Relaxed surfaces of NbV3O8 (P2/m)

Miller indices refer to the conventional cell with roughly a = 9.2 Å, b = 3.0 Å, c = 4.6 Å, beta = 90.5°. A slab's termination, or an adsorbate's site, needn't be the most stable one. Unless it was free, the lattice is the bulk crystal's, which may come from another functional.

A (20-1) slab (6 Nb, 48 O and 18 V atoms, net moment 24 μB), relaxed in r2SCAN+U:
72
Lattice="6.0359 0 0 0 12.8383 0 0 0 23.9341" pbc="T T F"
O 1.539 0.032 7.491
O 4.542 0.033 7.488
O 1.566 6.365 7.466
O 4.571 6.36 7.454
V 0.231 6.365 8.471
V 3.253 6.372 8.472
O 0.016 10.832 8.524
O 0.016 2.044 8.579
O 3.033 2.045 8.599
O 0.015 4.426 8.599
O 3.035 4.43 8.609
O 0.009 8.302 8.563
O 3.028 8.312 8.645
O 3.034 10.837 8.62
V 1.493 9.503 8.746
Nb 0.028 12.805 8.666
Nb 3.048 12.797 8.657
V 4.553 9.507 8.759
V 1.522 3.245 8.952
V 4.54 3.245 8.952
O 1.423 6.371 10.02
O 4.48 6.372 10.009
O 1.51 0.014 10.058
O 4.565 0.013 10.057
O 1.51 3.214 10.666
O 4.535 3.213 10.666
O 1.403 9.663 10.687
O 4.618 9.662 10.697
V 1.495 6.358 11.779
V 4.515 6.357 11.772
Nb 2.992 9.644 11.755
O 2.999 5.151 11.949
O 3.002 7.685 11.886
O 0.008 1.286 11.996
O 3.028 1.289 11.979
V 3.012 3.219 11.969
V 6.03 3.217 11.973
O 6.014 5.148 11.965
O 6.018 7.68 11.976
O 3.03 11.596 11.968
O 0.008 11.592 12.058
V 1.508 0.079 12.165
V 4.524 0.08 12.172
Nb 6.009 9.631 12.192
O 1.593 9.614 13.248
O 1.499 3.224 13.276
O 4.509 3.223 13.276
O 4.415 9.613 13.26
O 1.583 0.064 13.925
O 4.563 0.067 13.935
O 1.49 6.425 13.885
O 4.476 6.428 13.885
V 1.484 3.194 14.99
V 4.503 3.193 14.99
V 1.516 9.777 15.187
V 4.492 9.767 15.202
O 2.991 2.014 15.344
O 6.009 2.01 15.333
O 6.008 4.395 15.343
Nb 0.018 6.48 15.262
Nb 3.04 6.47 15.303
O 6.007 8.439 15.322
O 6.016 10.965 15.301
O 2.99 4.396 15.362
O 2.986 8.448 15.422
O 3 10.977 15.381
V 2.779 0.073 15.473
V 5.794 0.067 15.471
O 1.444 0.078 16.478
O 4.474 0.08 16.489
O 1.488 6.405 16.451
O 4.527 6.408 16.459

A (20-1) slab with OH added as an adsorbate (1 H, 6 Nb, 49 O and 18 V atoms, net moment 23 μB), relaxed in r2SCAN+U with the first 24 atoms held:
74
Lattice="6.0359 0 0 0 12.8383 0 0 0 23.9341" pbc="T T F"
O 1.526 0.031 6.234
O 4.564 0.032 6.235
O 1.552 6.36 6.204
O 4.583 6.363 6.215
V 0.233 6.373 7.22
V 3.246 6.365 7.219
O 0.017 2.044 7.347
O 3.035 2.043 7.327
O 3.034 4.425 7.345
O 3.026 8.303 7.308
O 3.035 10.831 7.272
O 0.018 4.429 7.355
O 0.009 8.313 7.391
O 0.016 10.837 7.369
Nb 0.042 12.797 7.418
Nb 3.059 12.806 7.394
V 1.535 9.508 7.504
V 4.51 9.502 7.494
V 1.523 3.245 7.699
V 4.542 3.245 7.699
O 1.544 0.015 8.802
O 4.528 0.015 8.803
O 1.463 6.373 8.756
O 4.442 6.371 8.767
O 1.513 3.215 9.414
O 4.525 3.217 9.414
O 4.571 9.65 9.441
O 1.472 9.654 9.456
V 1.494 6.358 10.515
V 4.514 6.36 10.52
Nb 3.057 9.639 10.592
O 0.002 1.284 10.723
O 3.024 1.288 10.733
V 3.01 3.221 10.723
V 6.028 3.217 10.719
O 2.994 5.146 10.712
O 6.015 5.147 10.702
O 2.989 7.672 10.682
O 6.015 7.673 10.705
O 3.015 11.599 10.739
O 0.001 11.592 10.764
V 1.511 0.076 10.899
V 4.525 0.074 10.894
Nb 0.081 9.634 10.923
O 1.493 3.214 12.032
O 4.514 3.216 12.032
O 1.573 9.625 12.048
O 4.483 9.617 12.015
O 4.48 6.412 12.631
O 4.557 0.04 12.661
O 1.553 0.061 12.665
O 1.477 6.397 12.653
V 1.488 3.167 13.744
V 4.507 3.166 13.745
V 4.472 9.709 13.907
Nb 3.082 6.448 13.992
O 0.001 10.926 14.009
O 2.998 1.982 14.086
O 6.014 1.98 14.083
O 2.992 4.375 14.12
O 6.009 4.374 14.116
Nb 0.073 6.446 14.079
O 2.961 8.425 14.115
O 6.021 8.445 14.074
O 2.986 10.93 14.077
V 2.788 0.027 14.178
V 5.811 0.018 14.172
V 1.478 9.735 14.332
O 1.459 0.008 15.201
O 4.477 0.009 15.186
O 1.515 6.399 15.226
O 4.53 6.414 15.204
O 1.445 9.773 16.094
H 1.445 10.62 16.557

A (20-1) slab with OH added as an adsorbate (1 H, 6 Nb, 49 O and 18 V atoms, net moment 23 μB), relaxed in r2SCAN+U with the first 24 atoms held:
74
Lattice="6.0359 0 0 0 12.8383 0 0 0 23.9341" pbc="T T F"
O 1.526 0.031 6.234
O 4.564 0.032 6.235
O 1.552 6.36 6.204
O 4.583 6.363 6.215
V 0.233 6.373 7.22
V 3.246 6.365 7.219
O 0.017 2.044 7.347
O 3.035 2.043 7.327
O 3.034 4.425 7.345
O 3.026 8.303 7.308
O 3.035 10.831 7.272
O 0.018 4.429 7.355
O 0.009 8.313 7.391
O 0.016 10.837 7.369
Nb 0.042 12.797 7.418
Nb 3.059 12.806 7.394
V 1.535 9.508 7.504
V 4.51 9.502 7.494
V 1.523 3.245 7.699
V 4.542 3.245 7.699
O 1.544 0.015 8.802
O 4.528 0.015 8.803
O 1.463 6.373 8.756
O 4.442 6.371 8.767
O 1.512 3.219 9.414
O 4.525 3.221 9.413
O 4.577 9.654 9.441
O 1.467 9.658 9.458
V 1.494 6.363 10.516
V 4.512 6.365 10.521
Nb 3.055 9.644 10.582
O 0.003 1.289 10.717
O 3.024 1.294 10.725
V 3.01 3.226 10.722
V 6.028 3.223 10.719
O 2.993 5.15 10.711
O 6.014 5.151 10.704
O 2.989 7.676 10.675
O 6.013 7.679 10.704
O 3.016 11.603 10.735
O 0 11.597 10.766
V 1.512 0.082 10.894
V 4.525 0.081 10.89
Nb 0.078 9.639 10.933
O 1.493 3.218 12.032
O 4.513 3.219 12.031
O 1.578 9.626 12.047
O 4.478 9.616 12.01
O 1.478 6.405 12.646
O 4.478 6.421 12.63
O 1.557 0.074 12.66
O 4.557 0.056 12.656
V 1.486 3.173 13.744
V 4.508 3.174 13.745
V 4.472 9.718 13.908
Nb 3.102 6.453 14.01
O 6.034 10.935 13.988
O 2.995 1.991 14.09
O 6.013 1.99 14.086
O 2.991 4.386 14.118
O 6.007 4.384 14.112
Nb 0.092 6.456 14.061
O 2.964 8.435 14.125
O 6.021 8.451 14.074
O 2.989 10.941 14.062
V 2.785 0.034 14.177
V 5.807 0.025 14.17
V 1.481 9.744 14.315
O 1.455 0.01 15.201
O 4.474 0.014 15.184
O 1.52 6.407 15.223
O 4.541 6.421 15.207
O 1.442 9.839 16.071
H 1.431 10.723 16.464

A (20-1) slab with O added as an adsorbate (6 Nb, 49 O and 18 V atoms, net moment 22 μB), relaxed in r2SCAN+U with the first 24 atoms held:
73
Lattice="6.0359 0 0 0 12.8383 0 0 0 23.9341" pbc="T T F"
O 1.526 0.031 6.234
O 4.564 0.032 6.235
O 1.552 6.36 6.204
O 4.583 6.363 6.215
V 0.233 6.373 7.22
V 3.246 6.365 7.219
O 0.017 2.044 7.347
O 3.035 2.043 7.327
O 3.034 4.425 7.345
O 3.026 8.303 7.308
O 3.035 10.831 7.272
O 0.018 4.429 7.355
O 0.009 8.313 7.391
O 0.016 10.837 7.369
Nb 0.042 12.797 7.418
Nb 3.059 12.806 7.394
V 1.535 9.508 7.504
V 4.51 9.502 7.494
V 1.523 3.245 7.699
V 4.542 3.245 7.699
O 1.544 0.015 8.802
O 4.528 0.015 8.803
O 1.463 6.373 8.756
O 4.442 6.371 8.767
O 1.512 3.217 9.414
O 4.525 3.218 9.413
O 1.46 9.667 9.438
O 4.588 9.653 9.441
V 1.495 6.358 10.525
V 4.512 6.365 10.524
Nb 3.038 9.647 10.551
O 0.009 1.285 10.728
O 3.023 1.291 10.738
V 3.009 3.224 10.725
V 6.028 3.221 10.722
O 2.992 5.154 10.711
O 6.015 5.154 10.703
O 2.998 7.687 10.662
O 6.003 7.689 10.706
O 3.035 11.596 10.728
O 6.021 11.586 10.778
V 1.517 0.082 10.909
V 4.529 0.082 10.908
Nb 0.098 9.639 10.912
O 1.491 3.22 12.027
O 4.512 3.222 12.028
O 1.594 9.627 11.998
O 4.467 9.619 12.033
O 1.477 6.432 12.635
O 4.475 6.436 12.629
O 1.574 0.026 12.657
O 4.563 0.058 12.671
V 1.481 3.177 13.742
V 4.5 3.181 13.745
V 4.472 9.744 13.828
Nb 0.072 6.477 14.043
Nb 3.094 6.471 14.036
O 2.982 1.986 14.077
O 6.007 1.995 14.085
O 2.983 4.386 14.11
O 6.006 4.393 14.091
O 5.947 8.453 14.105
O 3.059 10.937 14.107
O 5.91 10.918 14.083
V 2.778 0.022 14.21
V 5.766 0.035 14.217
O 3.044 8.457 14.172
V 1.474 9.721 14.53
O 1.423 0.016 15.183
O 4.44 0.077 15.223
O 1.513 6.436 15.208
O 4.538 6.366 15.206
O 1.449 9.768 16.095

A (20-1) slab with O added as an adsorbate (6 Nb, 49 O and 18 V atoms, net moment 22 μB), relaxed in r2SCAN+U with the first 24 atoms held:
73
Lattice="6.0359 0 0 0 12.8383 0 0 0 23.9341" pbc="T T F"
O 1.526 0.031 6.234
O 4.564 0.032 6.235
O 1.552 6.36 6.204
O 4.583 6.363 6.215
V 0.233 6.373 7.22
V 3.246 6.365 7.219
O 0.017 2.044 7.347
O 3.035 2.043 7.327
O 3.034 4.425 7.345
O 3.026 8.303 7.308
O 3.035 10.831 7.272
O 0.018 4.429 7.355
O 0.009 8.313 7.391
O 0.016 10.837 7.369
Nb 0.042 12.797 7.418
Nb 3.059 12.806 7.394
V 1.535 9.508 7.504
V 4.51 9.502 7.494
V 1.523 3.245 7.699
V 4.542 3.245 7.699
O 1.544 0.015 8.802
O 4.528 0.015 8.803
O 1.463 6.373 8.756
O 4.442 6.371 8.767
O 1.512 3.218 9.416
O 4.526 3.221 9.414
O 1.477 9.662 9.44
O 4.575 9.652 9.441
V 1.489 6.363 10.517
V 4.507 6.368 10.519
Nb 3.043 9.645 10.59
O 0.005 1.288 10.73
O 3.031 1.294 10.734
V 3.009 3.226 10.721
V 6.028 3.224 10.719
O 2.989 5.153 10.722
O 6.01 5.151 10.707
O 2.991 7.672 10.675
O 6.009 7.679 10.7
O 3.028 11.604 10.736
O 0.002 11.6 10.765
V 1.518 0.08 10.902
V 4.531 0.077 10.899
Nb 0.079 9.64 10.915
O 1.493 3.219 12.034
O 4.512 3.225 12.031
O 1.582 9.62 11.995
O 4.484 9.618 12.028
O 4.47 6.447 12.642
O 4.558 0.031 12.673
O 1.577 0.064 12.662
O 1.444 6.411 12.656
V 1.492 3.175 13.745
V 4.499 3.179 13.743
V 4.476 9.696 13.91
Nb 3.078 6.481 14.009
O 0.092 10.94 14.009
O 3.003 1.997 14.088
O 6.01 1.993 14.077
O 2.985 4.393 14.108
O 6 4.386 14.12
Nb 0.072 6.427 14.083
O 2.865 8.427 14.135
O 2.984 10.889 14.141
V 2.824 0.039 14.189
V 5.842 0.035 14.182
O 6.025 8.473 14.162
V 1.449 9.769 14.49
O 4.509 0.014 15.191
O 1.485 0.055 15.186
O 1.5 6.383 15.236
O 4.515 6.428 15.213
O 1.435 9.791 16.054

A (20-1) slab (6 Nb, 48 O and 18 V atoms, net moment 24 μB), relaxed in r2SCAN+U with the first 24 atoms held:
72
Lattice="6.0359 0 0 0 12.8383 0 0 0 23.9341" pbc="T T F"
O 1.526 0.031 6.234
O 4.564 0.032 6.235
O 1.552 6.36 6.204
O 4.583 6.363 6.215
V 0.233 6.373 7.22
V 3.246 6.365 7.219
O 0.017 2.044 7.347
O 3.035 2.043 7.327
O 3.034 4.425 7.345
O 3.026 8.303 7.308
O 3.035 10.831 7.272
O 0.018 4.429 7.355
O 0.009 8.313 7.391
O 0.016 10.837 7.369
Nb 0.042 12.797 7.418
Nb 3.059 12.806 7.394
V 1.535 9.508 7.504
V 4.51 9.502 7.494
V 1.523 3.245 7.699
V 4.542 3.245 7.699
O 1.544 0.015 8.802
O 4.528 0.015 8.803
O 1.463 6.373 8.756
O 4.442 6.371 8.767
O 1.514 3.216 9.413
O 4.527 3.219 9.412
O 1.441 9.664 9.444
O 4.585 9.66 9.443
V 1.494 6.359 10.52
V 4.51 6.359 10.526
Nb 3.011 9.644 10.556
O 0.008 1.288 10.729
O 3.029 1.293 10.737
V 3.012 3.222 10.72
V 6.03 3.22 10.716
O 2.994 5.153 10.71
O 6.016 5.152 10.702
O 2.996 7.684 10.658
O 6.017 7.681 10.702
O 3.024 11.597 10.739
O 0.007 11.592 10.784
V 1.515 0.083 10.911
V 4.527 0.083 10.915
Nb 6.027 9.635 10.905
O 1.493 3.223 12.023
O 4.512 3.227 12.022
O 1.569 9.611 12.014
O 4.447 9.614 12.015
O 1.483 6.43 12.639
O 4.479 6.43 12.634
O 1.575 0.067 12.671
O 4.57 0.065 12.68
V 1.485 3.192 13.737
V 4.505 3.195 13.737
Nb 0.062 6.477 14.044
Nb 3.078 6.472 14.034
V 1.51 9.772 13.959
V 4.498 9.767 13.96
O 2.993 2.014 14.086
O 6.007 2.011 14.081
O 2.989 4.397 14.103
O 6.009 4.395 14.096
O 6.006 8.439 14.106
O 2.998 10.973 14.131
O 6.015 10.966 14.07
V 2.778 0.073 14.217
V 5.791 0.068 14.22
O 2.989 8.444 14.17
O 1.444 0.082 15.223
O 4.469 0.084 15.235
O 1.512 6.403 15.216
O 4.536 6.399 15.211

A (20-1) slab with O2H added as an adsorbate (1 H, 6 Nb, 50 O and 18 V atoms, net moment 23 μB), relaxed in r2SCAN+U with the first 24 atoms held:
75
Lattice="6.0359 0 0 0 12.8383 0 0 0 23.9341" pbc="T T F"
O 1.526 0.031 6.234
O 4.564 0.032 6.235
O 1.552 6.36 6.204
O 4.583 6.363 6.215
V 0.233 6.373 7.22
V 3.246 6.365 7.219
O 0.017 2.044 7.347
O 3.035 2.043 7.327
O 3.034 4.425 7.345
O 3.026 8.303 7.308
O 3.035 10.831 7.272
O 0.018 4.429 7.355
O 0.009 8.313 7.391
O 0.016 10.837 7.369
Nb 0.042 12.797 7.418
Nb 3.059 12.806 7.394
V 1.535 9.508 7.504
V 4.51 9.502 7.494
V 1.523 3.245 7.699
V 4.542 3.245 7.699
O 1.544 0.015 8.802
O 4.528 0.015 8.803
O 1.463 6.373 8.756
O 4.442 6.371 8.767
O 1.51 3.217 9.413
O 4.532 3.217 9.412
O 1.408 9.643 9.474
O 4.615 9.644 9.458
V 1.508 6.362 10.508
V 4.5 6.359 10.514
Nb 3.023 9.651 10.496
O 0.004 1.282 10.717
O 3.025 1.292 10.711
V 3.013 3.216 10.72
V 6.031 3.219 10.724
O 2.998 5.144 10.675
O 6.016 5.151 10.713
O 2.999 7.67 10.656
O 6.014 7.681 10.733
O 3.021 11.609 10.69
O 0.001 11.577 10.79
V 1.513 0.073 10.886
V 4.524 0.073 10.885
Nb 0.017 9.62 11.053
O 1.506 3.222 12.035
O 4.506 3.221 12.029
O 1.642 9.657 12.037
O 4.378 9.65 12.011
O 1.584 0.08 12.644
O 1.544 6.37 12.599
O 4.534 0.069 12.651
O 4.443 6.36 12.65
O 6.02 8.436 13.643
V 4.506 3.185 13.745
V 1.498 3.187 13.752
Nb 0.058 6.456 13.811
O 0.031 10.98 13.84
V 4.515 9.739 13.965
V 5.822 0.039 14.147
O 3.002 1.999 14.096
O 6.018 2.006 14.084
O 6.004 4.404 14.067
O 2.946 8.439 14.147
V 1.465 9.755 14.088
O 2.988 10.913 14.129
V 2.805 0.044 14.178
O 3.002 4.393 14.175
Nb 3.071 6.487 14.152
O 1.454 0.03 15.164
O 4.499 0.01 15.169
O 1.435 6.451 15.155
O 4.604 6.561 15.208
O 0.834 9.48 15.823
O 5.427 9.428 15.916
H 5.29 8.491 16.163

A (20-1) slab with O2H added as an adsorbate (1 H, 6 Nb, 50 O and 18 V atoms, net moment 23 μB), relaxed in r2SCAN+U with the first 24 atoms held:
75
Lattice="6.0359 0 0 0 12.8383 0 0 0 23.9341" pbc="T T F"
O 1.526 0.031 6.234
O 4.564 0.032 6.235
O 1.552 6.36 6.204
O 4.583 6.363 6.215
V 0.233 6.373 7.22
V 3.246 6.365 7.219
O 0.017 2.044 7.347
O 3.035 2.043 7.327
O 3.034 4.425 7.345
O 3.026 8.303 7.308
O 3.035 10.831 7.272
O 0.018 4.429 7.355
O 0.009 8.313 7.391
O 0.016 10.837 7.369
Nb 0.042 12.797 7.418
Nb 3.059 12.806 7.394
V 1.535 9.508 7.504
V 4.51 9.502 7.494
V 1.523 3.245 7.699
V 4.542 3.245 7.699
O 1.544 0.015 8.802
O 4.528 0.015 8.803
O 1.463 6.373 8.756
O 4.442 6.371 8.767
O 1.519 3.212 9.412
O 4.521 3.213 9.411
O 1.616 9.646 9.463
O 4.423 9.646 9.452
V 1.498 6.356 10.516
V 4.513 6.357 10.521
Nb 6.02 9.635 10.495
O 6.024 7.669 10.641
O 0.004 1.287 10.688
O 3.021 1.281 10.728
V 3.012 3.215 10.723
V 6.03 3.218 10.713
O 2.999 5.141 10.711
O 6.02 5.139 10.67
O 3.004 7.677 10.742
O 0.01 11.603 10.676
O 3.018 11.59 10.784
V 1.502 0.072 10.869
V 4.529 0.069 10.874
Nb 2.997 9.629 11.024
O 1.485 3.209 12.03
O 4.526 3.208 12.028
O 1.377 9.625 12.029
O 4.649 9.639 11.997
O 1.486 0.075 12.644
O 4.609 0.061 12.636
O 1.448 6.369 12.62
O 4.555 6.368 12.611
V 1.48 3.164 13.742
V 4.512 3.163 13.741
O 3.017 8.402 13.818
O 2.977 10.967 13.756
Nb 2.964 6.434 14.025
Nb 5.984 6.466 13.98
V 4.441 9.735 13.993
V 2.777 0.025 14.108
O 2.993 1.976 14.065
O 6.01 1.973 14.107
O 2.995 4.368 14.084
O 6.013 4.37 14.136
O 6.002 8.438 14.136
V 1.477 9.732 14.088
O 6.004 10.893 14.145
V 5.817 0.015 14.172
O 4.447 12.807 15.148
O 1.477 -0.001 15.164
O 1.5 6.43 15.181
O 4.475 6.42 15.175
O 2.037 9.781 15.855
O 3.489 9.712 16.01
H 3.637 10.495 16.563

A (20-1) slab with O2H added as an adsorbate (1 H, 6 Nb, 50 O and 18 V atoms, net moment 23 μB), relaxed in r2SCAN+U with the first 24 atoms held:
75
Lattice="6.0359 0 0 0 12.8383 0 0 0 23.9341" pbc="T T F"
O 1.526 0.031 6.234
O 4.564 0.032 6.235
O 1.552 6.36 6.204
O 4.583 6.363 6.215
V 0.233 6.373 7.22
V 3.246 6.365 7.219
O 0.017 2.044 7.347
O 3.035 2.043 7.327
O 3.034 4.425 7.345
O 3.026 8.303 7.308
O 3.035 10.831 7.272
O 0.018 4.429 7.355
O 0.009 8.313 7.391
O 0.016 10.837 7.369
Nb 0.042 12.797 7.418
Nb 3.059 12.806 7.394
V 1.535 9.508 7.504
V 4.51 9.502 7.494
V 1.523 3.245 7.699
V 4.542 3.245 7.699
O 1.544 0.015 8.802
O 4.528 0.015 8.803
O 1.463 6.373 8.756
O 4.442 6.371 8.767
O 1.519 3.213 9.412
O 4.521 3.214 9.411
O 1.613 9.647 9.464
O 4.422 9.647 9.451
V 1.494 6.358 10.515
V 4.515 6.359 10.522
Nb 6.017 9.638 10.496
O 6.024 7.668 10.641
O 0.003 1.289 10.687
O 3.02 1.283 10.728
V 3.012 3.218 10.723
V 6.03 3.218 10.713
O 2.999 5.142 10.712
O 6.019 5.141 10.671
O 3.004 7.679 10.741
O 0.009 11.602 10.678
O 3.018 11.591 10.784
V 1.502 0.074 10.867
V 4.527 0.071 10.874
Nb 2.994 9.632 11.023
O 1.484 3.21 12.031
O 4.525 3.209 12.029
O 1.376 9.624 12.032
O 4.647 9.637 11.995
O 1.484 0.077 12.642
O 4.608 0.064 12.636
O 1.452 6.369 12.612
O 4.546 6.369 12.619
V 1.478 3.164 13.743
V 4.507 3.162 13.742
O 3.015 8.402 13.828
O 2.973 10.966 13.752
Nb 2.887 6.435 13.957
V 4.439 9.736 13.995
V 2.773 0.023 14.105
O 2.989 1.976 14.064
O 6.007 1.974 14.11
O 2.993 4.369 14.087
O 6.011 4.371 14.14
Nb 5.905 6.458 14.053
O 5.998 8.439 14.141
V 1.47 9.731 14.086
O 6.004 10.896 14.143
V 5.814 0.017 14.172
O 4.444 12.804 15.147
O 1.476 6.43 15.18
O 4.433 6.42 15.188
O 1.476 12.837 15.161
O 2.034 9.783 15.855
O 3.482 9.736 16.012
H 3.62 10.541 16.538

A (20-1) slab with OH added as an adsorbate (1 H, 6 Nb, 49 O and 18 V atoms, net moment 23 μB), relaxed in r2SCAN+U with the first 24 atoms held:
74
Lattice="6.0359 0 0 0 12.8383 0 0 0 23.9341" pbc="T T F"
O 1.526 0.031 6.234
O 4.564 0.032 6.235
O 1.552 6.36 6.204
O 4.583 6.363 6.215
V 0.233 6.373 7.22
V 3.246 6.365 7.219
O 0.017 2.044 7.347
O 3.035 2.043 7.327
O 3.034 4.425 7.345
O 3.026 8.303 7.308
O 3.035 10.831 7.272
O 0.018 4.429 7.355
O 0.009 8.313 7.391
O 0.016 10.837 7.369
Nb 0.042 12.797 7.418
Nb 3.059 12.806 7.394
V 1.535 9.508 7.504
V 4.51 9.502 7.494
V 1.523 3.245 7.699
V 4.542 3.245 7.699
O 1.544 0.015 8.802
O 4.528 0.015 8.803
O 1.463 6.373 8.756
O 4.442 6.371 8.767
O 1.515 3.217 9.413
O 4.525 3.219 9.413
O 1.602 9.65 9.441
O 4.444 9.651 9.454
V 1.498 6.363 10.515
V 4.512 6.362 10.521
Nb 0.022 9.642 10.514
O 6.015 7.673 10.648
O 0.006 1.29 10.708
O 3.022 1.288 10.728
V 3.011 3.22 10.722
V 6.03 3.222 10.719
O 2.994 5.146 10.714
O 6.017 5.149 10.695
O 2.995 7.676 10.728
O 0.001 11.598 10.704
O 3.02 11.594 10.783
V 1.51 0.076 10.886
V 4.528 0.078 10.89
Nb 3.083 9.636 10.977
O 1.492 3.214 12.032
O 4.518 3.217 12.031
O 1.424 9.616 11.991
O 4.63 9.622 12.029
O 1.458 6.409 12.637
O 4.499 6.394 12.634
O 1.53 0.055 12.652
O 4.58 0.073 12.655
V 1.492 3.168 13.745
V 4.508 3.167 13.745
V 1.443 9.71 13.887
O 3.01 10.928 13.947
Nb 0.108 6.444 14.046
Nb 3.13 6.45 14.024
O 2.997 8.445 14.03
O 2.997 1.984 14.085
O 6.015 1.985 14.093
O 2.991 4.383 14.105
O 6.011 4.379 14.128
O 5.975 8.425 14.123
O 6.003 10.936 14.054
V 2.791 0.016 14.159
V 5.807 0.029 14.172
V 4.499 9.737 14.284
O 1.465 -0.001 15.178
O 1.542 6.423 15.217
O 4.539 6.404 15.216
O 4.475 12.835 15.197
O 4.433 9.831 16.041
H 4.371 10.719 16.419

A (20-1) slab with OH added as an adsorbate (1 H, 6 Nb, 49 O and 18 V atoms, net moment 23 μB), relaxed in r2SCAN+U with the first 24 atoms held:
74
Lattice="6.0359 0 0 0 12.8383 0 0 0 23.9341" pbc="T T F"
O 1.526 0.031 6.234
O 4.564 0.032 6.235
O 1.552 6.36 6.204
O 4.583 6.363 6.215
V 0.233 6.373 7.22
V 3.246 6.365 7.219
O 0.017 2.044 7.347
O 3.035 2.043 7.327
O 3.034 4.425 7.345
O 3.026 8.303 7.308
O 3.035 10.831 7.272
O 0.018 4.429 7.355
O 0.009 8.313 7.391
O 0.016 10.837 7.369
Nb 0.042 12.797 7.418
Nb 3.059 12.806 7.394
V 1.535 9.508 7.504
V 4.51 9.502 7.494
V 1.523 3.245 7.699
V 4.542 3.245 7.699
O 1.544 0.015 8.802
O 4.528 0.015 8.803
O 1.463 6.373 8.756
O 4.442 6.371 8.767
O 1.515 3.217 9.413
O 4.524 3.218 9.413
O 1.603 9.651 9.44
O 4.446 9.652 9.454
V 1.499 6.363 10.514
V 4.512 6.361 10.522
Nb 0.025 9.641 10.515
O 6.015 7.674 10.648
O 0.006 1.289 10.709
O 3.021 1.287 10.729
V 3.011 3.22 10.722
V 6.03 3.222 10.718
O 2.995 5.147 10.714
O 6.017 5.148 10.695
O 2.997 7.676 10.727
O 0.002 11.599 10.705
O 3.02 11.594 10.784
V 1.509 0.076 10.888
V 4.528 0.077 10.889
Nb 3.086 9.635 10.975
O 1.491 3.215 12.032
O 4.517 3.216 12.031
O 1.428 9.615 11.99
O 4.63 9.622 12.03
O 1.456 6.411 12.63
O 4.507 6.397 12.637
O 1.526 0.056 12.655
O 4.582 0.075 12.654
V 1.49 3.17 13.745
V 4.506 3.169 13.744
V 1.446 9.719 13.888
O 3.007 10.931 13.946
Nb 0.088 6.446 14.023
Nb 3.112 6.454 14.037
O 3.004 8.444 14.027
O 2.995 1.985 14.083
O 6.014 1.988 14.094
O 2.991 4.381 14.106
O 6.01 4.382 14.124
O 5.991 8.433 14.123
O 5.997 10.94 14.055
V 2.787 0.02 14.163
V 5.802 0.032 14.172
V 4.501 9.738 14.285
O 1.458 0.003 15.18
O 4.47 0.001 15.194
O 1.533 6.422 15.205
O 4.533 6.411 15.214
O 4.426 9.826 16.042
H 4.467 10.707 16.437

A (20-1) slab with O added as an adsorbate (6 Nb, 49 O and 18 V atoms, net moment 22 μB), relaxed in r2SCAN+U with the first 24 atoms held:
73
Lattice="6.0359 0 0 0 12.8383 0 0 0 23.9341" pbc="T T F"
O 1.526 0.031 6.234
O 4.564 0.032 6.235
O 1.552 6.36 6.204
O 4.583 6.363 6.215
V 0.233 6.373 7.22
V 3.246 6.365 7.219
O 0.017 2.044 7.347
O 3.035 2.043 7.327
O 3.034 4.425 7.345
O 3.026 8.303 7.308
O 3.035 10.831 7.272
O 0.018 4.429 7.355
O 0.009 8.313 7.391
O 0.016 10.837 7.369
Nb 0.042 12.797 7.418
Nb 3.059 12.806 7.394
V 1.535 9.508 7.504
V 4.51 9.502 7.494
V 1.523 3.245 7.699
V 4.542 3.245 7.699
O 1.544 0.015 8.802
O 4.528 0.015 8.803
O 1.463 6.373 8.756
O 4.442 6.371 8.767
O 1.515 3.214 9.413
O 4.524 3.215 9.413
O 1.605 9.646 9.445
O 4.447 9.656 9.442
V 1.496 6.361 10.516
V 4.503 6.358 10.526
Nb 0.012 9.637 10.511
O 6.017 7.674 10.65
O 0.01 1.286 10.71
O 3.025 1.281 10.737
V 3.009 3.216 10.722
V 6.028 3.221 10.717
O 2.992 5.144 10.707
O 6.012 5.148 10.698
O 2.99 7.679 10.729
O 0.015 11.595 10.697
O 3.017 11.594 10.783
V 1.512 0.074 10.89
V 4.535 0.071 10.895
Nb 3.09 9.636 10.969
O 1.489 3.214 12.031
O 4.517 3.213 12.024
O 1.427 9.628 12.011
O 4.634 9.626 11.997
O 4.611 0.04 12.648
O 1.455 6.401 12.633
O 4.48 6.402 12.634
O 1.519 0.054 12.664
V 1.479 3.169 13.744
V 4.509 3.166 13.738
Nb 5.986 6.482 13.943
V 1.464 9.763 13.87
O 2.963 10.928 13.969
O 3.001 1.987 14.07
O 6.01 1.98 14.09
O 2.988 4.376 14.104
O 5.999 4.371 14.108
Nb 2.959 6.414 14.108
O -0.001 8.408 14.077
O 2.853 8.463 14.105
O 0.115 10.894 14.129
V 2.81 0.024 14.163
V 5.863 0.041 14.183
V 4.471 9.685 14.462
O 4.501 12.825 15.148
O 1.492 0.06 15.195
O 1.453 6.36 15.202
O 4.479 6.442 15.195
O 4.469 9.721 16.028
